Relaxed surfaces of CaRhTeO6 (P312)

Miller indices refer to the conventional cell with roughly a = 5.2 Å, c = 5.1 Å. A slab's termination, or an adsorbate's site, needn't be the most stable one. Unless it was free, the lattice is the bulk crystal's, which may come from another functional.

A (0001) slab with H2O added as an adsorbate (8 Ca, 2 H, 49 O, 8 Rh and 8 Te atoms, net moment 8 μB), relaxed in r2SCAN with the first 22 atoms held:
75
Lattice="5.2242 8.8888 0 -5.2242 8.8888 0 0 0 25.0616" pbc="T T F"
Ca -0.021 8.816 6.797
Ca -0.022 17.705 6.796
O -0.952 1.694 7.649
O 1.584 2.713 7.621
O 1.516 6.209 7.643
O -1.152 7.202 7.63
O 4.072 7.202 7.63
O -3.251 8.873 7.622
O 1.974 8.874 7.622
O -0.951 10.582 7.649
O 1.584 11.602 7.622
O 1.517 15.095 7.644
O -0.683 4.441 7.681
O -0.683 13.329 7.681
Rh -0.102 5.896 8.739
Rh -2.628 10.438 8.743
Rh 2.596 10.438 8.745
Rh -0.102 14.784 8.739
Te 0.006 2.974 8.761
Te -2.707 7.384 8.773
Te 2.517 7.385 8.774
Te 0.006 11.862 8.762
O 0.877 1.625 9.825
O -1.649 2.828 9.829
O 0.714 4.417 9.831
O -1.739 6.071 9.839
O 0.915 7.339 9.826
O -4.337 7.384 9.779
O -1.913 8.83 9.774
O 3.271 8.836 9.793
O 0.883 10.516 9.815
O -1.656 11.727 9.826
O 0.722 13.303 9.812
O 3.491 6.096 9.859
Ca -0.019 8.903 11.246
Ca 2.558 4.504 11.348
Ca 5.091 8.84 11.287
Ca 2.533 13.312 11.273
O -3.602 6.219 12.475
O -1.114 7.371 12.624
O 1.602 11.568 12.607
O -0.684 13.218 12.629
O -3.489 9.028 12.682
O -1.024 10.513 12.686
O -0.891 1.56 12.798
O -0.813 4.412 12.782
O 4.073 7.207 12.836
O 1.582 3.061 12.88
O 1.891 8.711 12.864
O 1.636 5.961 13.142
Te -2.779 7.521 13.607
Te 0.035 11.806 13.706
Rh -0.007 14.829 13.665
Rh -0.253 5.971 13.799
Rh 2.533 10.202 13.797
Rh -2.62 10.435 13.832
Te -0.077 2.922 13.855
Te 2.562 7.248 14.256
H 0.01 8.402 14.457
O -1.911 6.183 14.743
O 0.836 13.251 14.699
O 0.425 7.576 14.763
O -2.043 8.91 14.792
O 0.951 10.5 14.84
O 0.918 16.081 14.767
O 3.506 11.614 14.861
O -1.474 11.706 14.906
O -1.473 14.732 14.887
O 1.035 1.908 15.037
O 0.229 4.465 15.065
O 3.207 8.832 15.053
Ca 2.352 4.305 15.735
Ca -2.56 4.44 15.833
O 2.005 6.535 16.201
H 1.179 6.995 16.391

A (0001) slab with H2O added as an adsorbate (8 Ca, 2 H, 49 O, 8 Rh and 8 Te atoms, net moment 8 μB), relaxed in r2SCAN with the first 22 atoms held:
75
Lattice="5.2242 8.8888 0 -5.2242 8.8888 0 0 0 25.0616" pbc="T T F"
Ca -0.021 8.816 6.797
Ca -0.022 17.705 6.796
O -0.952 1.694 7.649
O 1.584 2.713 7.621
O 1.516 6.209 7.643
O -1.152 7.202 7.63
O 4.072 7.202 7.63
O -3.251 8.873 7.622
O 1.974 8.874 7.622
O -0.951 10.582 7.649
O 1.584 11.602 7.622
O 1.517 15.095 7.644
O -0.683 4.441 7.681
O -0.683 13.329 7.681
Rh -0.102 5.896 8.739
Rh -2.628 10.438 8.743
Rh 2.596 10.438 8.745
Rh -0.102 14.784 8.739
Te 0.006 2.974 8.761
Te -2.707 7.384 8.773
Te 2.517 7.385 8.774
Te 0.006 11.862 8.762
O 0.882 1.628 9.821
O -1.65 2.83 9.826
O 0.715 4.415 9.822
O -4.323 7.363 9.803
O 0.901 7.364 9.803
O -1.929 8.833 9.779
O 3.295 8.833 9.782
O 0.883 10.518 9.825
O -1.651 11.717 9.828
O 0.714 13.304 9.822
O -1.735 6.088 9.852
O 3.488 6.086 9.851
Ca 2.55 4.448 11.307
Ca -0.073 8.888 11.26
Ca 5.155 8.895 11.262
Ca 2.545 13.333 11.302
O 1.542 2.87 12.716
O 1.609 6.08 12.74
O 4.14 7.293 12.747
O -3.431 8.836 12.721
O -1.022 10.532 12.71
O 4.175 10.541 12.694
O -0.809 4.401 12.763
O -1.069 7.284 12.765
O 1.753 8.855 12.753
O 1.555 11.808 12.756
O -0.797 13.302 12.76
O 1.615 14.957 12.752
Te -0.058 2.939 13.764
Rh -0.097 5.984 13.826
Te -2.736 7.415 13.811
Te 2.482 7.42 13.813
Rh -2.65 10.344 13.793
Rh 2.557 10.348 13.822
Te -0.058 11.848 13.789
Rh -0.109 14.892 13.824
O 0.874 1.657 14.847
O -1.613 2.785 14.913
O 0.557 4.393 14.907
O -1.773 6.14 14.929
O 3.447 6.15 14.92
O -2.099 8.911 14.9
O 3.146 8.905 14.889
O 0.924 10.651 14.913
O -1.647 11.698 14.886
O 0.501 13.323 14.947
O 0.91 7.139 14.958
O 0.915 16.039 14.956
Ca 2.494 13.277 15.786
Ca 2.504 4.41 15.91
H 1.248 2.131 16.366
O -3.553 11.437 17.18
H -2.92 10.766 17.453

A (0001) slab with NH3 added as an adsorbate (8 Ca, 3 H, 1 N, 48 O, 8 Rh and 8 Te atoms, net moment 8 μB), relaxed in r2SCAN with the first 22 atoms held:
76
Lattice="5.2242 8.8888 0 -5.2242 8.8888 0 0 0 25.0616" pbc="T T F"
Ca -0.021 8.816 6.797
Ca -0.022 17.705 6.796
O -0.952 1.694 7.649
O 1.584 2.713 7.621
O 1.516 6.209 7.643
O -1.152 7.202 7.63
O 4.072 7.202 7.63
O -3.251 8.873 7.622
O 1.974 8.874 7.622
O -0.951 10.582 7.649
O 1.584 11.602 7.622
O 1.517 15.095 7.644
O -0.683 4.441 7.681
O -0.683 13.329 7.681
Rh -0.102 5.896 8.739
Rh -2.628 10.438 8.743
Rh 2.596 10.438 8.745
Rh -0.102 14.784 8.739
Te 0.006 2.974 8.761
Te -2.707 7.384 8.773
Te 2.517 7.385 8.774
Te 0.006 11.862 8.762
O 0.882 1.627 9.82
O -1.65 2.83 9.827
O 0.713 4.415 9.823
O -4.323 7.364 9.803
O 0.902 7.362 9.803
O -1.928 8.833 9.779
O 3.293 8.833 9.783
O 0.883 10.519 9.826
O -1.651 11.719 9.827
O 0.715 13.304 9.822
O -1.735 6.088 9.852
O 3.488 6.086 9.85
Ca 2.548 4.452 11.306
Ca -0.074 8.884 11.26
Ca 5.152 8.897 11.263
Ca 2.553 13.332 11.303
O 1.548 2.873 12.71
O 1.605 6.082 12.741
O 4.134 7.297 12.742
O -3.433 8.829 12.714
O -1.006 10.533 12.702
O 4.177 10.542 12.702
O -0.815 4.393 12.786
O -1.074 7.271 12.76
O 1.75 8.867 12.756
O 1.569 11.831 12.781
O -0.804 13.3 12.763
O 1.611 14.948 12.758
Te -0.043 2.933 13.778
Rh -0.098 5.982 13.833
Te -2.738 7.41 13.81
Te 2.477 7.426 13.81
Rh -2.647 10.336 13.783
Rh 2.565 10.353 13.834
Te -0.061 11.848 13.791
Rh -0.118 14.894 13.825
O 0.904 1.663 14.845
O -1.588 2.763 14.939
O 0.561 4.395 14.92
O -1.775 6.143 14.937
O 3.442 6.16 14.921
O -2.086 8.905 14.887
O 3.15 8.902 14.892
O 0.936 10.672 14.93
O -1.648 11.682 14.881
O 0.905 7.149 14.957
O 0.466 13.328 14.959
O 0.911 16.043 14.955
Ca 2.477 13.262 15.733
Ca 2.523 4.403 15.898
H -3.707 10.886 16.672
N -3.18 11.343 17.429
H -2.351 10.767 17.539
H -3.723 11.234 18.277

A (0001) slab with NH3 added as an adsorbate (8 Ca, 3 H, 1 N, 48 O, 8 Rh and 8 Te atoms, net moment 8 μB), relaxed in r2SCAN with the first 22 atoms held:
76
Lattice="5.2242 8.8888 0 -5.2242 8.8888 0 0 0 25.0616" pbc="T T F"
Ca -0.021 8.816 6.797
Ca -0.022 17.705 6.796
O -0.952 1.694 7.649
O 1.584 2.713 7.621
O 1.516 6.209 7.643
O -1.152 7.202 7.63
O 4.072 7.202 7.63
O -3.251 8.873 7.622
O 1.974 8.874 7.622
O -0.951 10.582 7.649
O 1.584 11.602 7.622
O 1.517 15.095 7.644
O -0.683 4.441 7.681
O -0.683 13.329 7.681
Rh -0.102 5.896 8.739
Rh -2.628 10.438 8.743
Rh 2.596 10.438 8.745
Rh -0.102 14.784 8.739
Te 0.006 2.974 8.761
Te -2.707 7.384 8.773
Te 2.517 7.385 8.774
Te 0.006 11.862 8.762
O 0.882 1.628 9.821
O -1.65 2.829 9.827
O 0.713 4.415 9.823
O -4.323 7.364 9.803
O 0.902 7.363 9.803
O -1.928 8.833 9.779
O 3.293 8.833 9.782
O 0.883 10.519 9.826
O -1.651 11.718 9.827
O 0.715 13.304 9.822
O -1.735 6.088 9.852
O 3.488 6.086 9.851
Ca 2.549 4.45 11.306
Ca -0.074 8.885 11.26
Ca 5.15 8.897 11.262
Ca 2.551 13.331 11.302
O 1.546 2.876 12.713
O 1.607 6.079 12.743
O 4.136 7.295 12.744
O -3.436 8.828 12.713
O -1.014 10.533 12.7
O 4.174 10.541 12.701
O -0.816 4.393 12.784
O -1.073 7.273 12.761
O 1.751 8.863 12.755
O 1.564 11.825 12.775
O -0.805 13.301 12.764
O 1.613 14.946 12.759
Te -0.047 2.933 13.778
Rh -0.097 5.982 13.831
Te -2.738 7.41 13.808
Te 2.478 7.425 13.811
Rh -2.652 10.336 13.783
Rh 2.561 10.352 13.832
Te -0.064 11.845 13.788
Rh -0.117 14.893 13.827
O 0.898 1.662 14.846
O -1.596 2.765 14.936
O 0.554 4.395 14.922
O -1.773 6.144 14.934
O 3.443 6.161 14.922
O -2.089 8.906 14.887
O 3.146 8.903 14.892
O 0.927 10.663 14.925
O -1.65 11.681 14.882
O 0.906 7.148 14.956
O 0.466 13.323 14.959
O 0.914 16.038 14.957
Ca 2.478 13.269 15.736
Ca 2.518 4.403 15.891
H -3.739 10.891 16.686
H -2.28 10.755 17.343
N -3.125 11.318 17.394
H -3.542 11.141 18.299

A (0001) slab (8 Ca, 48 O, 8 Rh and 8 Te atoms, net moment 8 μB), relaxed in r2SCAN with the first 22 atoms held:
72
Lattice="5.2242 8.8888 0 -5.2242 8.8888 0 0 0 25.0616" pbc="T T F"
Ca -0.021 8.816 6.797
Ca -0.022 17.705 6.796
O -0.952 1.694 7.649
O 1.584 2.713 7.621
O 1.516 6.209 7.643
O -1.152 7.202 7.63
O 4.072 7.202 7.63
O -3.251 8.873 7.622
O 1.974 8.874 7.622
O -0.951 10.582 7.649
O 1.584 11.602 7.622
O 1.517 15.095 7.644
O -0.683 4.441 7.681
O -0.683 13.329 7.681
Rh -0.102 5.896 8.739
Rh -2.628 10.438 8.743
Rh 2.596 10.438 8.745
Rh -0.102 14.784 8.739
Te 0.006 2.974 8.761
Te -2.707 7.384 8.773
Te 2.517 7.385 8.774
Te 0.006 11.862 8.762
O 0.883 1.629 9.823
O -1.65 2.829 9.828
O 0.714 4.415 9.823
O -4.323 7.364 9.802
O 0.901 7.364 9.803
O -1.93 8.833 9.78
O 3.294 8.833 9.782
O 0.883 10.518 9.825
O -1.65 11.718 9.827
O 0.713 13.303 9.823
O -1.736 6.086 9.851
O 3.488 6.086 9.851
Ca 2.552 4.447 11.304
Ca -0.075 8.89 11.261
Ca 5.149 8.892 11.26
Ca 2.552 13.335 11.304
O 1.595 6.072 12.741
O -1.096 7.276 12.739
O 4.129 7.273 12.738
O -3.461 8.86 12.74
O 1.765 8.857 12.738
O -1.013 10.53 12.715
O 4.21 10.533 12.711
O 1.595 14.963 12.739
O 1.575 2.921 12.763
O -0.817 4.389 12.785
O 1.574 11.807 12.761
O -0.817 13.277 12.785
Te -0.042 2.939 13.793
Rh -0.119 5.993 13.821
Te -2.754 7.419 13.801
Te 2.472 7.417 13.802
Rh -2.645 10.341 13.825
Rh 2.578 10.339 13.823
Te -0.04 11.828 13.793
Rh -0.118 14.88 13.82
O 0.953 1.755 14.918
O -1.601 2.759 14.933
O 0.502 4.428 14.945
O -1.795 6.142 14.916
O 3.43 6.138 14.915
O 0.895 7.156 14.943
O -2.069 8.887 14.885
O 3.159 8.886 14.882
O 0.954 10.642 14.916
O -1.597 11.647 14.936
O 0.507 13.315 14.943
O 0.894 16.045 14.942
Ca 2.499 4.374 15.767
Ca 2.503 13.266 15.771
